Relaxed structures from a DFT study of the reaction Ga* + TaCl5(g) → [1 Ta in Ga's place, with 2 Cl adsorbed]* + GaCl3(g) at a top Ga atom (originally bonded to 3 O) on bare β-Ga2O3(010)

They can include metastable forms and reference structures, such as a clean host or a free molecule. Learned potentials proposed many of the starting structures, and made any amorphous part.

A slab (Cl2Ga47O72Ta), relaxed in r2SCAN+rVV10 with the first 40 atoms held:
122
Lattice="11.595 0 0 -2.9132 11.8541 0 0 0 27.5" pbc="T T F"
O 1.456 0.069 6.014
O 7.253 0.069 6.014
O 1.499 3.641 6.036
O 7.296 3.641 6.036
O 4.134 3.983 6
O 9.931 3.983 6
O -1.263 7.878 6
O 4.535 7.878 6
O 1.372 8.219 6.035
O 7.17 8.219 6.035
O 1.416 11.791 6.014
O 7.213 11.791 6.014
Ga 1.415 1.8 6.404
Ga 7.213 1.8 6.404
Ga -0.049 4.481 6.366
Ga 5.748 4.481 6.366
Ga 2.92 7.38 6.366
Ga 8.718 7.38 6.366
Ga 1.456 10.06 6.404
Ga 7.253 10.06 6.404
Ga 4.34 0.983 7.488
Ga 10.137 0.983 7.488
Ga 3.006 4.064 7.471
Ga 8.803 4.064 7.471
Ga -0.135 7.796 7.471
Ga 5.663 7.796 7.471
Ga -1.469 10.877 7.488
Ga 4.329 10.877 7.488
O 0.099 5.854 7.574
O 5.896 5.854 7.574
O 2.772 6.006 7.574
O 8.57 6.006 7.574
O 0.068 2.008 7.723
O 5.866 2.008 7.723
O 2.818 2.07 7.684
O 8.616 2.07 7.684
O 0.053 9.79 7.684
O 5.85 9.79 7.684
O 2.803 9.852 7.722
O 8.6 9.852 7.722
O 4.207 4.079 9.023
O 10.001 4.096 9.035
O -1.314 7.793 9.04
O 4.329 0.025 9.137
O 1.561 3.868 9.124
O 7.378 3.883 9.096
O 4.47 7.79 9.081
O 1.312 7.983 9.133
O 7.092 7.992 9.146
O -1.416 11.83 9.115
O 4.381 11.823 9.13
O 7.174 11.851 9.095
Ga 7.133 1.886 9.172
Ga 0.033 4.928 9.193
Ga 5.822 4.922 9.171
Ga 2.857 6.924 9.207
Ga 8.652 6.975 9.183
Ga 1.545 9.969 9.249
Ga 7.334 9.951 9.228
Ga 1.341 1.879 9.277
Ga 3.024 3.969 10.5
Ga 8.83 4.111 10.498
Ga -0.152 7.834 10.535
O 2.799 2.058 10.579
O 8.615 2.063 10.567
Ga 5.624 7.835 10.609
Ga 4.356 10.777 10.644
Ga 4.317 1.028 10.698
Ga 10.138 0.955 10.652
O 5.937 1.922 10.69
O 0.045 5.934 10.703
O 2.836 5.883 10.708
O 5.831 5.936 10.673
O 8.588 5.993 10.706
O 0.126 9.796 10.68
O 5.896 9.765 10.681
O 8.6 9.952 10.675
Ga -1.396 10.883 10.681
O 0.132 1.819 10.772
O 2.74 9.964 10.757
Ga 7.324 2.011 11.973
O 4.218 3.845 12.024
O 7.293 3.906 11.988
O 10.006 3.975 12.025
O -1.399 7.885 12.048
O 1.423 7.968 12.131
O 7.193 0.092 12.181
O 1.366 3.783 12.189
Ga 5.713 4.892 12.203
O 4.487 7.816 12.185
O 6.98 11.765 12.165
O 4.268 0.035 12.309
Ga -0.06 4.974 12.318
Ga 2.91 6.852 12.324
O 7.124 8.05 12.328
Ga 1.573 9.917 12.315
Ga 7.593 9.947 12.255
O -1.372 11.83 12.298
Ga 8.654 6.906 12.355
Ga 0.988 1.863 12.527
Ga 2.871 4.061 13.339
Ga 8.68 4.098 13.351
Ga -0.053 7.727 13.361
O 8.378 2.25 13.579
Ga 5.715 7.468 13.595
O 0.103 9.547 13.648
O 2.669 2.278 13.745
O 2.977 9.99 13.692
Ga -1.411 10.621 13.738
Ga 9.765 0.899 13.785
O 5.859 5.705 13.761
O 2.899 5.78 13.769
O 8.684 5.815 13.794
O 0.002 6.012 13.792
O 8.542 9.973 13.814
Ga 3.854 0.932 13.897
O -0.259 1.73 13.869
Ta 3.891 11.54 13.991
O 5.58 0.996 14.547
O 5.623 11.651 14.676
Cl 5.57 8.662 15.34
Cl -0.396 11.75 15.477

A slab (Cl2Ga47O72Ta), relaxed in r2SCAN+rVV10 with the first 40 atoms held:
122
Lattice="11.595 0 0 -2.9132 11.8541 0 0 0 27.5" pbc="T T F"
O 1.456 0.069 6.014
O 7.253 0.069 6.014
O 1.499 3.641 6.036
O 7.296 3.641 6.036
O 4.134 3.983 6
O 9.931 3.983 6
O -1.263 7.878 6
O 4.535 7.878 6
O 1.372 8.219 6.035
O 7.17 8.219 6.035
O 1.416 11.791 6.014
O 7.213 11.791 6.014
Ga 1.415 1.8 6.404
Ga 7.213 1.8 6.404
Ga -0.049 4.481 6.366
Ga 5.748 4.481 6.366
Ga 2.92 7.38 6.366
Ga 8.718 7.38 6.366
Ga 1.456 10.06 6.404
Ga 7.253 10.06 6.404
Ga 4.34 0.983 7.488
Ga 10.137 0.983 7.488
Ga 3.006 4.064 7.471
Ga 8.803 4.064 7.471
Ga -0.135 7.796 7.471
Ga 5.663 7.796 7.471
Ga -1.469 10.877 7.488
Ga 4.329 10.877 7.488
O 0.099 5.854 7.574
O 5.896 5.854 7.574
O 2.772 6.006 7.574
O 8.57 6.006 7.574
O 0.068 2.008 7.723
O 5.866 2.008 7.723
O 2.818 2.07 7.684
O 8.616 2.07 7.684
O 0.053 9.79 7.684
O 5.85 9.79 7.684
O 2.803 9.852 7.722
O 8.6 9.852 7.722
O 4.215 4.064 9.035
O 9.994 4.081 9.03
O -1.323 7.781 9.043
O 4.458 7.799 9.035
O 4.311 0.041 9.141
O 10.087 0.022 9.11
O 1.578 3.86 9.116
O 7.36 3.866 9.14
O 1.292 7.98 9.108
O 7.095 8.001 9.129
O -1.41 11.839 9.107
O 4.374 11.827 9.128
Ga 7.118 1.881 9.204
Ga 0.037 4.902 9.181
Ga 5.815 4.932 9.195
Ga 2.845 6.941 9.189
Ga 8.644 6.964 9.19
Ga 1.524 9.976 9.218
Ga 7.323 9.971 9.232
Ga 1.355 1.888 9.256
Ga 3.044 3.992 10.529
Ga 8.834 4.091 10.5
Ga -0.152 7.788 10.533
Ga 5.615 7.865 10.539
O 2.798 2.062 10.644
O 8.599 2.061 10.62
O 5.886 9.798 10.644
Ga 4.323 10.769 10.635
Ga 4.314 1.005 10.731
Ga 10.157 0.987 10.665
O 0.156 1.853 10.745
O 0.035 5.886 10.697
O 2.81 5.889 10.669
O 5.858 5.979 10.677
O 8.562 5.966 10.707
O 0.095 9.789 10.654
O 2.698 9.971 10.716
O 8.564 9.999 10.692
Ga -1.42 10.877 10.663
O 5.975 1.821 10.774
O 4.297 3.977 12.021
O 10.022 3.974 12.015
O -1.441 7.864 12.015
O 4.37 7.883 12.012
Ga 7.337 1.942 12.076
O 7.221 3.885 12.129
O 1.329 7.921 12.056
O 9.955 0.001 12.241
O 1.492 3.8 12.18
Ga 1.436 9.901 12.213
O 4.25 0.002 12.309
Ga -0.007 4.923 12.317
Ga 5.757 5.064 12.298
Ga 2.858 6.848 12.278
Ga 8.6 6.923 12.342
O 7.123 8.123 12.261
Ga 7.579 10.005 12.3
O -1.361 11.82 12.271
O 4.374 11.792 12.28
Ga 1.204 1.87 12.409
Ga 8.705 4.12 13.34
Ga -0.116 7.694 13.339
Ga 2.987 4.064 13.371
Ga 5.596 7.843 13.446
O 8.503 2.259 13.574
O 0.046 9.511 13.621
O 2.777 9.814 13.571
O 2.975 2.261 13.738
Ga -1.399 10.656 13.747
Ga 10.018 1.117 13.765
O -0.002 1.91 13.799
O 2.87 5.804 13.75
O 8.629 5.834 13.786
O -0.031 5.98 13.78
O 5.781 6.094 13.77
O 8.555 10.007 13.839
Ga 4.106 0.844 13.979
Ta 4.076 10.975 13.973
O 5.382 9.546 14.079
O 5.8 0.515 14.623
Cl 9.001 0.106 15.511
Cl -0.35 11.757 15.468

A slab (Cl2Ga47O72Ta), relaxed in r2SCAN+rVV10 with the first 40 atoms held:
122
Lattice="11.595 0 0 -2.9132 11.8541 0 0 0 27.5" pbc="T T F"
O 1.456 0.069 6.014
O 7.253 0.069 6.014
O 1.499 3.641 6.036
O 7.296 3.641 6.036
O 4.134 3.983 6
O 9.931 3.983 6
O -1.263 7.878 6
O 4.535 7.878 6
O 1.372 8.219 6.035
O 7.17 8.219 6.035
O 1.416 11.791 6.014
O 7.213 11.791 6.014
Ga 1.415 1.8 6.404
Ga 7.213 1.8 6.404
Ga -0.049 4.481 6.366
Ga 5.748 4.481 6.366
Ga 2.92 7.38 6.366
Ga 8.718 7.38 6.366
Ga 1.456 10.06 6.404
Ga 7.253 10.06 6.404
Ga 4.34 0.983 7.488
Ga 10.137 0.983 7.488
Ga 3.006 4.064 7.471
Ga 8.803 4.064 7.471
Ga -0.135 7.796 7.471
Ga 5.663 7.796 7.471
Ga -1.469 10.877 7.488
Ga 4.329 10.877 7.488
O 0.099 5.854 7.574
O 5.896 5.854 7.574
O 2.772 6.006 7.574
O 8.57 6.006 7.574
O 0.068 2.008 7.723
O 5.866 2.008 7.723
O 2.818 2.07 7.684
O 8.616 2.07 7.684
O 0.053 9.79 7.684
O 5.85 9.79 7.684
O 2.803 9.852 7.722
O 8.6 9.852 7.722
O 4.204 4.078 9.049
O 9.992 4.075 9.044
O -1.336 7.767 9.044
O 4.463 7.798 9.027
O 4.294 0.022 9.11
O 10.086 0.015 9.096
O 1.576 3.876 9.104
O 1.287 7.98 9.106
O 7.113 7.983 9.136
O -1.411 11.849 9.106
O 4.365 11.836 9.122
Ga 1.33 1.901 9.24
O 7.35 3.871 9.163
Ga 0.028 4.91 9.182
Ga 5.811 4.94 9.209
Ga 8.646 6.918 9.21
Ga 2.844 6.955 9.175
Ga 1.536 9.964 9.225
Ga 7.342 9.96 9.246
Ga 7.107 1.888 9.262
Ga 3.017 4.038 10.531
Ga 8.836 4.018 10.525
Ga -0.165 7.802 10.527
Ga 5.622 7.877 10.516
Ga 10.112 1.03 10.602
O 0.098 9.776 10.643
O 5.907 9.79 10.619
Ga 4.352 10.778 10.629
Ga 4.293 1.006 10.658
O 0.132 1.893 10.725
O 2.767 2.075 10.657
O 8.551 2.078 10.682
O 0.016 5.899 10.698
O 2.821 5.938 10.67
O 8.575 5.909 10.737
O 5.878 5.992 10.702
O 2.717 9.97 10.726
O 8.575 10.011 10.713
Ga -1.407 10.878 10.658
O 5.92 1.844 10.775
O 4.284 4.04 12.02
O -1.425 7.86 12.019
O 4.39 7.939 12.016
O 1.513 3.892 12.093
O 10.017 3.913 12.083
O 1.365 7.956 12.089
O 10.045 0.076 12.226
Ga 1.458 9.92 12.225
O -1.366 11.842 12.247
O 1.26 11.838 12.203
O 4.504 11.786 12.214
Ga 1.357 1.917 12.307
Ga 7.024 1.882 12.345
O 7.151 3.815 12.302
Ga -0.029 4.935 12.311
Ga 5.76 5.087 12.339
Ga 2.887 6.886 12.277
Ga 8.627 6.909 12.349
O 7.204 8.163 12.286
Ga 7.646 10.06 12.358
Ga 2.958 4.147 13.349
Ga -0.098 7.705 13.344
Ga 10.198 1.471 13.425
Ga 8.671 4.106 13.404
Ga 5.665 7.906 13.393
O 2.933 2.332 13.622
O 0.054 9.519 13.614
Ga 4.198 1.032 13.743
O 8.594 2.238 13.748
O 2.716 10.036 13.725
O 0.203 2.022 13.773
O 8.634 5.833 13.799
O 2.875 5.871 13.77
O -0.03 5.986 13.776
O 5.786 6.168 13.782
Ga -1.321 10.734 13.756
O 6.011 1.183 13.866
O 5.514 9.705 13.873
O 8.62 10.109 13.9
Ta 4.169 11.035 13.964
Cl -0.005 11.835 15.363
Cl 4.488 11.614 16.182

A slab (Cl2Ga47O72Ta), relaxed in r2SCAN+rVV10 with the first 40 atoms held:
122
Lattice="11.595 0 0 -2.9132 11.8541 0 0 0 27.5" pbc="T T F"
O 1.456 0.069 6.014
O 7.253 0.069 6.014
O 1.499 3.641 6.036
O 7.296 3.641 6.036
O 4.134 3.983 6
O 9.931 3.983 6
O -1.263 7.878 6
O 4.535 7.878 6
O 1.372 8.219 6.035
O 7.17 8.219 6.035
O 1.416 11.791 6.014
O 7.213 11.791 6.014
Ga 1.415 1.8 6.404
Ga 7.213 1.8 6.404
Ga -0.049 4.481 6.366
Ga 5.748 4.481 6.366
Ga 2.92 7.38 6.366
Ga 8.718 7.38 6.366
Ga 1.456 10.06 6.404
Ga 7.253 10.06 6.404
Ga 4.34 0.983 7.488
Ga 10.137 0.983 7.488
Ga 3.006 4.064 7.471
Ga 8.803 4.064 7.471
Ga -0.135 7.796 7.471
Ga 5.663 7.796 7.471
Ga -1.469 10.877 7.488
Ga 4.329 10.877 7.488
O 0.099 5.854 7.574
O 5.896 5.854 7.574
O 2.772 6.006 7.574
O 8.57 6.006 7.574
O 0.068 2.008 7.723
O 5.866 2.008 7.723
O 2.818 2.07 7.684
O 8.616 2.07 7.684
O 0.053 9.79 7.684
O 5.85 9.79 7.684
O 2.803 9.852 7.722
O 8.6 9.852 7.722
O 4.207 4.075 9.042
O 9.989 4.084 9.04
O -1.335 7.78 9.04
O 4.445 7.795 9.017
O 4.307 0.022 9.114
O 10.086 0.032 9.129
O 1.565 3.87 9.119
O 1.286 7.98 9.109
O 7.109 7.987 9.119
O -1.406 11.847 9.108
O 4.363 11.838 9.104
O 7.353 3.869 9.156
Ga 0.025 4.916 9.186
Ga 5.813 4.934 9.201
Ga 2.833 6.939 9.183
Ga 8.644 6.935 9.199
Ga 1.526 9.964 9.224
Ga 7.349 9.974 9.25
Ga 1.322 1.895 9.262
Ga 7.116 1.887 9.257
Ga 3.027 4.007 10.526
Ga 8.828 4.041 10.516
Ga -0.167 7.819 10.523
Ga 5.616 7.864 10.489
Ga 4.348 10.718 10.55
O 2.779 2.076 10.636
O 5.904 9.761 10.586
Ga 4.298 1.017 10.658
Ga 10.102 1.007 10.689
O 8.545 2.071 10.689
O 0.052 5.925 10.692
O 2.82 5.909 10.675
O 8.571 5.94 10.725
O 5.868 5.991 10.687
O 0.107 9.783 10.657
O 2.715 9.949 10.721
O 8.594 10.009 10.718
Ga -1.393 10.893 10.669
O 5.939 1.838 10.79
O 0.13 1.853 10.761
O 4.288 4.012 12.022
O 10.035 3.989 12.019
O -1.405 7.872 12.028
O 4.396 7.916 11.998
O 1.481 3.842 12.149
O 1.402 7.97 12.114
O 4.503 11.732 12.126
O 7.179 3.873 12.228
Ga 1.497 9.927 12.249
O 1.295 11.846 12.209
O 10.019 0.001 12.286
Ga 7.107 1.941 12.3
Ga -0.013 4.961 12.305
Ga 5.756 5.084 12.32
Ga 2.898 6.864 12.279
Ga 8.648 6.909 12.349
O 7.228 8.168 12.308
O -1.346 11.845 12.271
Ga 1.226 1.896 12.396
Ga 7.711 10.035 12.382
Ga -0.072 7.716 13.347
Ga 2.96 4.113 13.352
Ga 8.723 4.121 13.352
Ga 5.67 7.878 13.374
O 8.589 2.278 13.597
O 0.097 9.527 13.631
Ga 4.24 1.032 13.744
Ga 10.081 1.179 13.747
O 2.939 2.306 13.664
O 2.89 5.842 13.766
O 8.657 5.835 13.8
O -0.006 5.999 13.781
O 5.792 6.147 13.774
O 2.767 10.14 13.769
Ga -1.278 10.741 13.781
O 6.082 1.14 13.901
O 0.081 1.907 13.852
O 5.469 9.654 13.863
O 8.67 10.099 13.934
Ta 4.266 11.109 13.86
Cl 0.058 11.824 15.391
Cl 8.87 0.14 15.546
